Relaxed surfaces of ZrNb2C3 (C2/m)

Miller indices refer to the conventional cell with roughly a = 5.6 Å, b = 9.7 Å, c = 5.6 Å, beta = 109.5°. A slab's termination, or an adsorbate's site, needn't be the most stable one. Unless it was free, the lattice is the bulk crystal's, which may come from another functional.

A (131) slab (24 C, 16 Nb and 8 Zr atoms), relaxed in r2SCAN:
48
Lattice="7.2007 0 0 2.8882 8.6305 0 0 0 21.9057" pbc="T T F"
C 2.935 1.46 7.519
C 5.715 2.89 7.527
C 4.313 5.706 7.518
C 10.027 8.598 7.535
Zr 7.914 2.171 7.567
C 8.646 4.36 7.551
C 7.249 7.175 7.569
Zr 5.052 7.892 7.568
Nb 5.035 0.71 7.697
Nb 3.615 3.604 7.714
Nb 6.494 5.036 7.722
Nb 9.342 6.465 7.71
C 5.041 0.69 9.731
C 9.329 6.48 9.738
C 0.749 2.156 9.78
C 3.576 3.582 9.773
C 6.52 5.045 9.783
C 5.057 7.934 9.778
Nb 0.073 0.036 9.86
Nb 2.838 1.432 9.856
Zr 5.785 2.864 9.867
Nb 1.439 4.253 9.863
Zr 4.328 5.774 9.872
Nb 7.164 7.212 9.868
Zr 5.023 0.735 12.039
Nb 0.77 2.166 12.05
Nb 3.534 3.562 12.046
Nb 6.533 5.017 12.038
Zr 2.168 6.455 12.034
Nb 5.057 7.976 12.043
C 0.031 0.016 12.133
C 2.859 1.443 12.125
C 1.439 4.295 12.128
C 7.177 7.183 12.123
C 5.767 2.908 12.175
C 4.367 5.749 12.167
Nb 5.774 2.888 14.209
Nb 4.354 5.764 14.195
Nb 7.202 7.193 14.184
Nb 10.081 8.625 14.192
Zr 2.894 1.427 14.339
Zr 8.645 4.337 14.337
C 6.447 5.053 14.336
C 5.094 0.708 14.379
C 7.873 2.139 14.386
C 3.67 3.631 14.371
C 2.183 6.523 14.388
C 5.05 7.869 14.355

A (131) slab with F added as an adsorbate (24 C, 1 F, 16 Nb and 8 Zr atoms), relaxed in r2SCAN with the first 24 atoms held:
49
Lattice="7.2007 0 0 2.8882 8.6305 0 0 0 21.9057" pbc="T T F"
C 2.935 1.46 6.269
Zr 7.914 2.171 6.317
C 5.715 2.89 6.277
C 8.646 4.36 6.301
C 4.313 5.706 6.268
C 7.249 7.175 6.319
Zr 5.052 7.892 6.318
C 10.027 8.598 6.285
Nb 5.035 0.71 6.447
Nb 3.615 3.604 6.464
Nb 6.494 5.036 6.472
Nb 9.342 6.465 6.46
C 5.041 0.69 8.481
C 0.749 2.156 8.53
C 3.576 3.582 8.523
C 6.52 5.045 8.533
C 9.329 6.48 8.488
C 5.057 7.934 8.528
Nb 0.073 0.036 8.61
Nb 2.838 1.432 8.606
Zr 5.785 2.864 8.617
Nb 1.439 4.253 8.613
Zr 4.328 5.774 8.622
Nb 7.164 7.212 8.618
Zr 5.002 0.744 10.809
Nb 0.783 2.149 10.821
Nb 3.523 3.509 10.804
Nb 6.522 5.019 10.79
Zr 2.174 6.46 10.786
Nb 5.073 8.03 10.803
C 0.029 0.017 10.877
C 2.854 1.446 10.899
C 5.764 2.912 10.921
C 1.438 4.296 10.875
C 4.371 5.748 10.912
C 7.181 7.182 10.873
Nb 7.184 0.004 12.945
Nb 4.354 5.766 12.935
Nb 7.207 7.187 12.938
Nb 5.773 2.894 12.961
C 5.113 0.703 13.128
C 7.862 2.141 13.114
C 3.677 3.638 13.115
Zr 8.646 4.332 13.09
C 6.448 5.051 13.075
C 9.382 6.521 13.122
C 5.048 7.86 13.098
Zr 2.903 1.418 13.437
F 2.876 1.433 15.374

A (131) slab with F added as an adsorbate (24 C, 1 F, 16 Nb and 8 Zr atoms), relaxed in r2SCAN with the first 24 atoms held:
49
Lattice="7.2007 0 0 2.8882 8.6305 0 0 0 21.9057" pbc="T T F"
C 2.935 1.46 6.269
Zr 7.914 2.171 6.317
C 5.715 2.89 6.277
C 8.646 4.36 6.301
C 4.313 5.706 6.268
C 7.249 7.175 6.319
Zr 5.052 7.892 6.318
C 10.027 8.598 6.285
Nb 5.035 0.71 6.447
Nb 3.615 3.604 6.464
Nb 6.494 5.036 6.472
Nb 9.342 6.465 6.46
C 5.041 0.69 8.481
C 0.749 2.156 8.53
C 3.576 3.582 8.523
C 6.52 5.045 8.533
C 9.329 6.48 8.488
C 5.057 7.934 8.528
Nb 0.073 0.036 8.61
Nb 2.838 1.432 8.606
Zr 5.785 2.864 8.617
Nb 1.439 4.253 8.613
Zr 4.328 5.774 8.622
Nb 7.164 7.212 8.618
Zr 5.059 0.719 10.808
Nb 0.742 2.128 10.813
Nb 3.533 3.545 10.794
Nb 6.539 5.021 10.784
Zr 2.185 6.501 10.8
Nb 5.035 7.996 10.812
C 0.038 0.018 10.886
C 2.86 1.441 10.875
C 5.767 2.908 10.923
C 1.443 4.3 10.864
C 4.368 5.747 10.916
C 7.181 7.181 10.876
Nb 4.354 5.758 12.947
Nb 7.194 7.182 12.936
Nb 5.772 2.895 12.963
C 5.076 0.711 13.133
Zr 2.897 1.426 13.097
C 7.871 2.151 13.12
C 3.665 3.63 13.112
Zr 8.646 4.332 13.076
C 6.445 5.049 13.079
C 2.175 6.5 13.13
C 5.061 7.856 13.09
Nb 10.061 8.623 13.223
F 2.934 8.62 15.14

A (10-1) slab (24 C, 16 Nb and 8 Zr atoms), relaxed in r2SCAN:
48
Lattice="6.4423 0 0 0 9.6503 0 0 0 21.8864" pbc="T T F"
C 3.282 0 7.545
C 6.373 0 7.525
C 3.252 3.248 7.506
C 6.41 3.252 7.538
C 3.252 6.402 7.506
C 6.41 6.398 7.538
Zr 1.605 1.628 7.559
Zr 1.605 8.023 7.559
Nb 4.832 1.617 7.685
Nb 1.593 4.825 7.709
Nb 4.834 4.825 7.713
Nb 4.832 8.033 7.685
C 4.837 1.589 9.721
C 4.837 8.061 9.721
Nb 3.153 0 9.835
C 1.585 1.59 9.767
C 1.561 4.825 9.78
C 4.872 4.825 9.768
C 1.585 8.06 9.767
Nb 0.032 0 9.859
Nb 0.02 3.191 9.852
Zr 3.196 3.206 9.861
Zr 3.196 6.445 9.861
Nb 0.02 6.46 9.852
Nb 1.567 1.634 12.035
Zr 4.834 1.62 12.026
Nb 1.555 4.825 12.027
Nb 1.567 8.016 12.035
Zr 4.834 8.031 12.026
C 0.027 0 12.106
C 3.158 0 12.118
C 0.002 3.235 12.12
Nb 4.877 4.825 12.052
C 0.002 6.416 12.12
C 3.193 3.236 12.165
C 3.193 6.414 12.165
Nb 3.196 0 14.173
Nb 6.436 0 14.177
Nb 3.197 3.208 14.201
Nb 3.197 6.442 14.201
C 1.619 1.573 14.349
Zr 6.425 3.198 14.327
C 4.747 4.825 14.342
Zr 6.425 6.453 14.327
C 1.619 8.077 14.349
C 4.778 1.577 14.38
C 1.656 4.825 14.361
C 4.778 8.073 14.38

A (10-1) slab with F added as an adsorbate (24 C, 1 F, 16 Nb and 8 Zr atoms), relaxed in r2SCAN with the first 24 atoms held:
49
Lattice="6.4423 0 0 0 9.6503 0 0 0 21.8864" pbc="T T F"
C 3.282 0 6.295
C 6.373 0 6.275
Zr 1.605 1.628 6.309
C 3.252 3.248 6.256
C 6.41 3.252 6.288
C 3.252 6.402 6.256
C 6.41 6.398 6.288
Zr 1.605 8.023 6.309
Nb 4.832 1.617 6.435
Nb 4.832 8.033 6.435
Nb 1.593 4.825 6.459
Nb 4.834 4.825 6.463
C 1.585 1.59 8.517
C 4.837 1.589 8.471
C 1.561 4.825 8.53
C 4.872 4.825 8.518
C 1.585 8.06 8.517
C 4.837 8.061 8.471
Nb 0.032 0 8.609
Nb 3.153 0 8.585
Nb 0.02 3.191 8.602
Zr 3.196 3.206 8.611
Zr 3.196 6.445 8.611
Nb 0.02 6.46 8.602
Zr 4.848 1.643 10.795
Nb 1.546 1.671 10.793
Nb 1.541 4.808 10.795
Nb 4.903 4.796 10.823
Nb 1.562 8.015 10.781
Zr 4.831 8.03 10.775
C 0.022 0.003 10.856
C 3.158 0 10.861
C 0.001 3.242 10.881
C 3.192 3.241 10.913
C 3.19 6.421 10.909
C 6.442 6.416 10.872
Nb 3.193 0.01 12.916
Nb 6.432 -0.001 12.927
Nb 3.191 6.442 12.942
Nb 3.185 3.213 12.955
C 1.617 1.573 13.083
C 4.759 1.566 13.122
C 1.662 4.831 13.087
C 4.733 4.831 13.069
Zr 6.422 6.454 13.083
C 1.615 8.078 13.086
C 4.774 8.077 13.118
Zr 6.415 3.189 13.41
F 6.432 3.259 15.349

A (10-1) slab with F added as an adsorbate (24 C, 1 F, 16 Nb and 8 Zr atoms), relaxed in r2SCAN with the first 24 atoms held:
49
Lattice="6.4423 0 0 0 9.6503 0 0 0 21.8864" pbc="T T F"
C 3.282 0 6.295
C 6.373 0 6.275
Zr 1.605 1.628 6.309
C 3.252 3.248 6.256
C 6.41 3.252 6.288
C 3.252 6.402 6.256
C 6.41 6.398 6.288
Zr 1.605 8.023 6.309
Nb 4.832 1.617 6.435
Nb 4.832 8.033 6.435
Nb 1.593 4.825 6.459
Nb 4.834 4.825 6.463
C 1.585 1.59 8.517
C 4.837 1.589 8.471
C 1.561 4.825 8.53
C 4.872 4.825 8.518
C 1.585 8.06 8.517
C 4.837 8.061 8.471
Nb 0.032 0 8.609
Nb 3.153 0 8.585
Nb 0.02 3.191 8.602
Zr 3.196 3.206 8.611
Zr 3.196 6.445 8.611
Nb 0.02 6.46 8.602
Nb 1.551 1.611 10.793
Zr 4.852 1.6 10.789
Nb 1.552 4.825 10.776
Nb 4.88 4.825 10.8
Nb 1.551 8.04 10.793
Zr 4.852 8.051 10.789
C 0.027 0 10.866
C 3.157 0 10.868
C 0.001 3.232 10.871
C 3.196 3.236 10.909
C 0.001 6.418 10.871
C 3.196 6.414 10.909
Nb 3.187 0 12.934
Nb 3.197 3.203 12.94
Nb 3.197 6.447 12.94
C 1.627 1.583 13.081
C 4.753 1.592 13.122
Zr 6.424 3.2 13.085
C 1.654 4.825 13.101
C 4.747 4.825 13.078
Zr 6.424 6.45 13.085
C 1.627 8.067 13.081
C 4.753 8.058 13.122
Nb 6.428 0 13.168
F 6.432 0 15.097
